Relaxed surfaces of FeCo6Ga3 (P21/m)

Miller indices refer to the conventional cell with roughly a = 7.0 Å, b = 4.0 Å, c = 8.6 Å, beta = 106.3°. A slab's termination, or an adsorbate's site, needn't be the most stable one. Unless it was free, the lattice is the bulk crystal's, which may come from another functional.

A (10-2) slab with N added as an adsorbate (Co48Fe8Ga24N, net moment 80.2 μB), relaxed in RPBE with the first 40 atoms held:
81
Lattice="8.1854 0 0 0 14.4036 0 0 0 20.3582" pbc="T T F"
Ga 1.023 4.262 5.628
Ga 5.116 4.262 5.628
Ga 1.023 7.245 5.594
Ga 5.116 7.245 5.594
Ga 1.023 12.931 5.589
Ga 5.116 12.931 5.589
Fe 1.023 1.397 5.888
Fe 5.116 1.397 5.888
Co 3.07 5.735 5.917
Co 7.162 5.735 5.917
Co 3.07 8.725 5.909
Co 7.162 8.725 5.909
Co 1.023 10.107 5.91
Co 5.116 10.107 5.91
Co 3.07 11.484 5.949
Co 7.162 11.484 5.949
Co 3.07 2.834 5.991
Co 7.162 2.834 5.991
Co 3.07 14.367 6.002
Co 7.162 14.367 6.002
Co 3.07 1.407 7.887
Co 7.162 1.407 7.887
Co 1.023 2.827 7.892
Co 5.116 2.827 7.892
Co 1.023 5.737 7.891
Co 5.116 5.737 7.891
Ga 3.07 7.209 7.863
Ga 7.162 7.209 7.863
Co 1.023 8.698 7.864
Co 5.116 8.698 7.864
Fe 3.07 10.074 7.897
Fe 7.162 10.074 7.897
Co 1.023 11.46 7.902
Co 5.116 11.46 7.902
Co 1.023 14.392 7.872
Co 5.116 14.392 7.872
Ga 3.07 4.311 7.959
Ga 7.162 4.311 7.959
Ga 3.07 12.923 7.975
Ga 7.162 12.923 7.975
Ga 1.023 1.391 9.869
Ga 5.116 1.389 9.921
Ga 1.023 7.202 9.861
Ga 5.116 7.204 9.908
Co 3.076 8.674 9.95
Co 7.156 8.674 9.95
Fe 5.116 10.057 9.95
Co 3.075 2.864 9.962
Co 7.157 2.864 9.962
Co 5.116 4.303 9.977
Co 3.081 5.754 9.984
Co 7.152 5.754 9.984
Fe 1.024 10.055 9.951
Co 3.068 11.427 9.992
Co 7.164 11.427 9.992
Ga 1.023 12.899 9.972
Ga 5.116 12.895 9.978
Co 3.07 14.355 9.969
Co 7.162 14.355 9.968
Co 1.023 4.31 10.12
Co 5.117 2.919 11.881
Fe 2.988 4.312 11.923
Fe 7.246 4.312 11.923
Co 5.117 5.705 11.87
Co 1.024 8.69 11.91
Co 5.117 8.688 11.908
Co 3.061 10.032 11.947
Co 7.172 10.032 11.947
Co 1.024 11.419 11.945
Co 5.117 11.395 11.947
Co 1.025 14.317 11.941
Co 5.117 14.317 11.934
Co 1.024 2.519 11.951
Co 1.025 6.107 11.955
N 1.025 4.306 12.149
Ga 3.135 1.377 12.254
Ga 7.1 1.377 12.254
Ga 3.13 7.253 12.297
Ga 7.104 7.253 12.296
Ga 3.077 12.846 12.29
Ga 7.157 12.846 12.29

A (10-2) slab with N added as an adsorbate (Co48Fe8Ga24N, net moment 81.1 μB), relaxed in RPBE with the first 40 atoms held:
81
Lattice="8.1854 0 0 0 14.4036 0 0 0 20.3582" pbc="T T F"
Ga 1.023 4.262 5.628
Ga 5.116 4.262 5.628
Ga 1.023 7.245 5.594
Ga 5.116 7.245 5.594
Ga 1.023 12.931 5.589
Ga 5.116 12.931 5.589
Fe 1.023 1.397 5.888
Fe 5.116 1.397 5.888
Co 3.07 5.735 5.917
Co 7.162 5.735 5.917
Co 3.07 8.725 5.909
Co 7.162 8.725 5.909
Co 1.023 10.107 5.91
Co 5.116 10.107 5.91
Co 3.07 11.484 5.949
Co 7.162 11.484 5.949
Co 3.07 2.834 5.991
Co 7.162 2.834 5.991
Co 3.07 14.367 6.002
Co 7.162 14.367 6.002
Co 3.07 1.407 7.887
Co 7.162 1.407 7.887
Co 1.023 2.827 7.892
Co 5.116 2.827 7.892
Co 1.023 5.737 7.891
Co 5.116 5.737 7.891
Ga 3.07 7.209 7.863
Ga 7.162 7.209 7.863
Co 1.023 8.698 7.864
Co 5.116 8.698 7.864
Fe 3.07 10.074 7.897
Fe 7.162 10.074 7.897
Co 1.023 11.46 7.902
Co 5.116 11.46 7.902
Co 1.023 14.392 7.872
Co 5.116 14.392 7.872
Ga 3.07 4.311 7.959
Ga 7.162 4.311 7.959
Ga 3.07 12.923 7.975
Ga 7.162 12.923 7.975
Ga 1.029 1.405 9.895
Ga 5.118 1.407 9.897
Ga 1.021 7.193 9.888
Ga 5.119 7.191 9.883
Fe 1.027 10.046 9.924
Co 3.073 2.884 9.965
Co 7.167 2.882 9.965
Co 1.029 4.304 9.964
Co 5.119 4.303 9.964
Co 3.074 5.72 9.982
Co 7.167 5.714 9.979
Co 3.061 8.654 9.981
Co 7.167 8.66 9.971
Fe 5.121 10.044 9.966
Co 3.059 11.424 10.018
Co 7.167 11.42 10.007
Ga 1.021 12.913 9.982
Ga 5.118 12.915 9.989
Co 3.074 14.388 9.964
Co 7.165 14.399 9.958
Co 1.032 2.872 11.862
Co 5.125 2.879 11.863
Co 1.038 5.735 11.86
Co 5.114 5.734 11.857
Co 5.135 8.621 11.909
Co 5.14 11.411 11.946
Co 1.038 14.387 11.93
Co 5.112 14.396 11.938
Fe 3.079 4.306 11.969
Fe 7.172 4.309 11.966
Co 1.055 8.621 11.979
Co 3.181 10.017 11.99
Co 7.167 10.012 12.016
Co 1.038 11.438 12.018
Ga 3.078 1.458 12.236
Ga 7.169 1.458 12.238
Ga 7.171 7.13 12.236
Ga 7.164 12.94 12.224
Ga 3.082 7.167 12.28
Ga 3.086 12.887 12.275
N 0.528 10.02 12.947
